Relaxed surfaces of CrGeTe3 (R-3)

Miller indices refer to the conventional cell with roughly a = 6.8 Å, c = 20.4 Å. A slab's termination, or an adsorbate's site, needn't be the most stable one. Unless it was free, the lattice is the bulk crystal's, which may come from another functional.

A (0001) slab (4 Cr, 4 Ge and 12 Te atoms, net moment 12 μB), relaxed in r2SCAN+rVV10:
20
Lattice="6.8748 0 0 -3.4374 5.9537 0 0 0 24.6496" pbc="T T F"
Te 2.533 0.006 7.121
Te 5.603 2.191 7.121
Te 2.176 3.757 7.121
Ge 0 0 7.668
Cr 0 3.969 8.838
Cr 3.437 1.985 8.856
Ge 0 0 10.046
Te 1.258 2.201 10.573
Te -2.16 3.764 10.573
Te 0.903 5.942 10.573
Te 2.16 0.205 14.076
Te 5.617 1.768 14.076
Te 2.535 3.98 14.076
Ge 0 3.969 14.603
Cr 0 0 15.812
Cr 3.437 1.985 15.793
Ge 0 3.969 16.981
Te 4.699 0.212 17.528
Te 1.272 1.779 17.528
Te 4.342 3.963 17.528

A (10-11) slab (4 Cr, 4 Ge and 12 Te atoms, net moment 10.2 μB), relaxed in r2SCAN+rVV10:
20
Lattice="6.8748 0 0 -3.4374 7.2016 0 0 0 25.0704" pbc="T T F"
Te 6.045 1.312 7.213
Ge 3.817 2.644 7.3
Te -2.167 4.858 8.418
Cr -0.109 3.167 8.907
Te 2.258 1.764 9.298
Te 1.268 5.394 9.895
Cr 3.436 3.839 10.635
Te 5.561 2.073 11.05
Te -2.537 6.083 12.031
Ge -0.012 5.547 12.144
Ge 0.012 3.296 12.926
Te 2.537 2.759 13.04
Te 1.314 6.769 14.02
Cr 3.439 5.003 14.436
Te -1.268 3.449 15.176
Te -2.258 7.079 15.772
Cr 0.109 5.676 16.163
Te 2.167 3.984 16.652
Ge 3.057 6.198 17.77
Te 4.267 0.329 17.857

A (01-12) slab (6 Cr, 6 Ge and 18 Te atoms, net moment 16 μB), relaxed in r2SCAN+rVV10:
30
Lattice="6.8748 0 0 0 7.9799 0 0 0 28.5911" pbc="T T F"
Ge 6.526 1.09 7.094
Te 4.315 2.424 7.374
Te 5.63 6.644 7.619
Cr 3.558 0.169 8.492
Te 2.16 5.758 8.941
Te 1.225 1.446 9.231
Cr 0 7.123 10.028
Te 4.735 0.769 10.818
Te 5.988 4.606 10.85
Ge 3.452 5.053 11.082
Ge 3.432 7.084 12.329
Te 0.905 7.549 12.636
Te 2.184 3.489 12.724
Cr 0.003 5.062 13.435
Te 5.603 2.693 14.109
Te 4.71 6.44 14.482
Cr 3.435 4.071 15.156
Te 1.254 5.644 15.867
Te 2.532 1.584 15.955
Ge 0.005 2.048 16.262
Ge 6.861 4.08 17.509
Te 4.324 4.527 17.741
Te 5.577 0.384 17.773
Cr 3.438 2.01 18.563
Te 2.212 7.687 19.36
Te 1.278 3.375 19.65
Cr 6.755 0.984 20.1
Te 4.682 2.489 20.972
Te 5.998 6.709 21.217
Ge 3.786 0.063 21.497

A (10-14) slab (6 Cr, 6 Ge and 18 Te atoms, net moment 16 μB), relaxed in r2SCAN+rVV10:
30
Lattice="6.8748 0 0 0 10.5329 0 0 0 25.7439" pbc="T T F"
Te 4.698 4.934 7.259
Ge 3.814 2.462 7.502
Te 6.058 1.3 8.126
Te 1.254 6.198 8.215
Cr 6.761 3.777 8.568
Te 4.315 7.938 9.632
Te 2.254 2.829 9.66
Cr 3.427 5.286 9.668
Ge 6.847 7.57 10.014
Te 5.554 4.015 10.944
Te 1.267 9.578 11.028
Ge 6.862 6.066 11.857
Te 4.705 0.235 12.046
Cr 3.431 8.307 12.239
Te 2.51 5.691 12.275
Te 0.927 1.913 13.469
Cr 0.006 9.831 13.505
Te 5.607 7.369 13.698
Ge 3.45 1.539 13.887
Te 2.17 8.559 14.716
Te 4.758 3.59 14.8
Ge 3.465 0.034 15.73
Cr 0.011 2.319 16.076
Te 1.183 4.776 16.084
Te 5.997 10.199 16.111
Cr 3.551 3.828 17.175
Te 2.184 1.406 17.529
Te 4.254 6.305 17.618
Ge 6.498 5.142 18.241
Te 5.615 2.671 18.485

A (3-1-21) slab (12 Cr, 12 Ge and 36 Te atoms, net moment 34 μB), relaxed in r2SCAN+rVV10:
60
Lattice="7.9799 0 0 -0.9041 15.8717 0 0 0 27.4468" pbc="T T F"
Te 1.974 15.083 7.228
Te 0.221 7.785 7.524
Ge 0.461 5.013 7.575
Te 3.478 11.641 7.838
Cr 2.909 1.547 8.286
Te 2.96 4.314 8.256
Te 5.635 7.84 8.636
Ge -0.341 11.527 8.664
Cr 3.976 14.108 8.708
Te 5.514 0.993 8.802
Ge 5.426 10.562 9.158
Te 6.463 13.675 9.843
Te 7.309 4.69 9.921
Cr -0.11 7.387 10.175
Te 1.12 1.382 10.252
Te 0.603 10.033 10.71
Cr 1.822 4.031 10.779
Te 2.595 13.532 10.926
Te 2.44 6.745 10.965
Ge 4.959 1.287 11.323
Ge 2.909 0.091 11.65
Te 4.696 10.517 11.728
Te 4.283 3.66 12.09
Cr 5.052 13.218 12.207
Te 6.346 7.315 12.432
Te 5.617 15.851 12.93
Cr 7.071 9.932 12.972
Te 0.54 3.528 13.201
Te -0.435 12.643 13.257
Ge 2.056 7.109 13.519
Ge 0.001 5.954 13.928
Te 2.492 0.419 14.19
Te 1.518 9.535 14.246
Cr 2.966 3.13 14.475
Te 3.516 13.083 14.517
Te 3.691 5.747 15.014
Cr 4.081 15.716 15.239
Te 5.754 9.403 15.356
Te 5.341 2.545 15.719
Ge 7.128 12.972 15.796
Ge 5.078 11.776 16.123
Te 7.597 6.317 16.481
Te 6.538 15.402 16.52
Te 1.454 3.03 16.737
Cr 0.235 9.032 16.667
Te 0.938 11.681 17.195
Cr 2.168 5.676 17.271
Te 2.728 8.373 17.526
Te 2.67 15.259 17.604
Ge 4.612 2.5 18.289
Te 4.523 12.07 18.645
Cr 5.157 14.826 18.739
Ge 2.398 1.535 18.783
Te 4.403 5.223 18.811
Te 7.077 8.749 19.191
Cr 7.128 11.516 19.161
Te 6.56 1.421 19.609
Te 1.837 5.278 19.923
Ge 1.596 8.049 19.872
Te 7.159 13.851 20.218

A (3-2-12) slab (12 Cr, 12 Ge and 36 Te atoms, net moment 34 μB), relaxed in r2SCAN+rVV10:
60
Lattice="10.5329 0 0 2.9286 12.2322 0 0 0 26.9714" pbc="T T F"
Te 10.589 2.643 7.188
Te 5.302 9.915 7.355
Ge 4.195 7.36 7.49
Te 10.981 12.12 7.814
Te 12.089 7.583 7.955
Cr 11.183 4.972 8.105
Ge 4.04 1.118 8.367
Te 8.499 5.234 8.447
Cr 8.315 2.419 8.569
Te 7.681 9.249 8.67
Ge 8.729 11.776 9.048
Te 5.758 2.884 9.503
Te 4.965 6.906 9.965
Cr 5.315 9.636 10.042
Te 2.177 4.367 10.206
Te 2.568 0.164 10.413
Cr 2.335 7.131 10.58
Te 2.639 9.903 10.604
Te 9.264 1.638 10.942
Ge 8.968 5.557 10.983
Ge 10.53 3.827 11.535
Te 10.294 7.685 11.606
Te 9.258 11.718 11.67
Cr 6.751 2.199 12.004
Te 6.581 9.175 12.426
Te 6.997 4.929 12.554
Cr 6.758 11.912 12.793
Te 4.149 2.427 12.899
Te 3.156 6.444 13.144
Ge 2.95 10.3 13.153
Te 1.331 0.209 13.828
Ge 4.465 8.585 13.818
Te 10.871 4.226 14.072
Cr 11.19 6.974 14.178
Te 8.023 1.725 14.417
Te 11.368 9.711 14.545
Cr 8.269 4.454 14.968
Te 8.69 7.168 15.301
Ge 4.49 2.826 15.436
Te 7.655 11.2 15.365
Ge 6.052 1.096 15.989
Te 5.756 5.015 16.029
Te 4.777 8.982 16.367
Cr 5.08 11.755 16.391
Te 1.919 6.489 16.559
Te 2.31 2.287 16.765
Cr 12.633 9.249 16.93
Te 12.984 11.979 17.007
Te 9.262 3.769 17.468
Ge 9.22 7.11 17.923
Te 10.268 9.636 18.302
Cr 6.705 4.235 18.403
Te 6.521 1.419 18.524
Ge 10.98 5.535 18.605
Cr 3.837 1.681 18.866
Te 5.859 11.302 19.017
Te 6.968 6.765 19.157
Ge 3.221 11.525 19.482
Te 12.647 8.97 19.616
Te 4.431 4.011 19.784

A (01-15) slab (8 Cr, 8 Ge and 24 Te atoms, net moment 22 μB), relaxed in r2SCAN+rVV10:
40
Lattice="6.8748 0 0 3.4374 12.0991 0 0 0 28.212" pbc="T T F"
Te 9.071 8.22 7.256
Ge 3.086 10.644 7.792
Te 5.614 6.846 8.08
Te 7.733 11.721 8.585
Cr 6.997 9.209 8.677
Te 2.558 4.984 9.296
Cr 3.446 7.619 9.629
Ge 6.902 5.301 9.728
Te 4.657 10.047 9.883
Te 5.635 3.18 10.521
Te 8.181 8.762 11.034
Te 2.173 1.873 11.423
Ge 6.879 6.619 11.709
Cr 3.454 4.308 11.831
Te 4.351 6.907 12.169
Te 5.972 0.09 12.687
Cr 6.883 2.69 12.973
Ge 3.436 0.388 13.123
Te 8.165 5.117 13.372
Te 5.607 10.38 13.942
Te 4.705 3.836 14.27
Te 9.022 9.099 14.84
Ge 3.438 1.73 15.089
Cr 3.429 11.526 15.239
Te 0.903 2.027 15.525
Te 5.962 7.31 16.043
Cr 6.859 9.908 16.381
Ge 3.433 7.597 16.503
Te 4.702 0.244 16.789
Te 2.131 5.455 17.178
Te 4.678 11.037 17.691
Te 5.655 4.169 18.329
Ge 3.41 8.915 18.484
Cr 6.866 6.597 18.583
Te 7.754 9.233 18.916
Cr 3.315 5.008 19.535
Te 2.579 2.495 19.627
Te 4.698 7.37 20.132
Ge 7.226 3.572 20.42
Te 8.115 5.997 20.956

A (11-23) slab (8 Cr, 8 Ge and 24 Te atoms, net moment 24 μB), relaxed in r2SCAN+rVV10:
40
Lattice="7.9799 0 0 2.9613 11.5333 0 0 0 26.6676" pbc="T T F"
Te 2.862 0.869 6.868
Te 5.269 8.596 6.948
Te 6.845 6.34 7.327
Ge 4.455 4.902 8.105
Ge 3.62 2.563 8.645
Cr 5.993 10.618 8.837
Cr 5.059 7.112 9.215
Te 3.614 11.526 9.809
Te 2.479 7.384 9.937
Te 1.641 3.67 10.044
Te 4.4 0.813 10.429
Te 5.459 4.866 10.615
Te 6.784 8.637 10.573
Ge 3.007 9.502 11.318
Cr 2.038 1.499 11.741
Cr 3.027 5.353 11.786
Ge 5.048 9 12.446
Te 7.526 1.89 12.895
Te 8.616 6.182 12.927
Te 3.614 3.125 13.347
Te 9.385 9.929 13.321
Te 4.383 6.872 13.741
Te 5.472 11.164 13.773
Ge 7.951 4.054 14.221
Cr 0.019 0.022 14.926
Cr 1.991 7.701 14.882
Ge 2.011 3.552 15.349
Te 6.215 4.417 16.094
Te 7.539 8.188 16.053
Te 5.637 0.708 16.238
Te 3.378 9.384 16.624
Te 2.54 5.67 16.731
Te 1.405 1.528 16.859
Cr 7.939 5.942 17.453
Cr 7.005 2.436 17.83
Ge 9.378 10.491 18.022
Ge 8.544 8.152 18.562
Te 6.154 6.714 19.34
Te 7.73 4.458 19.719
Te 7.175 0.651 19.8
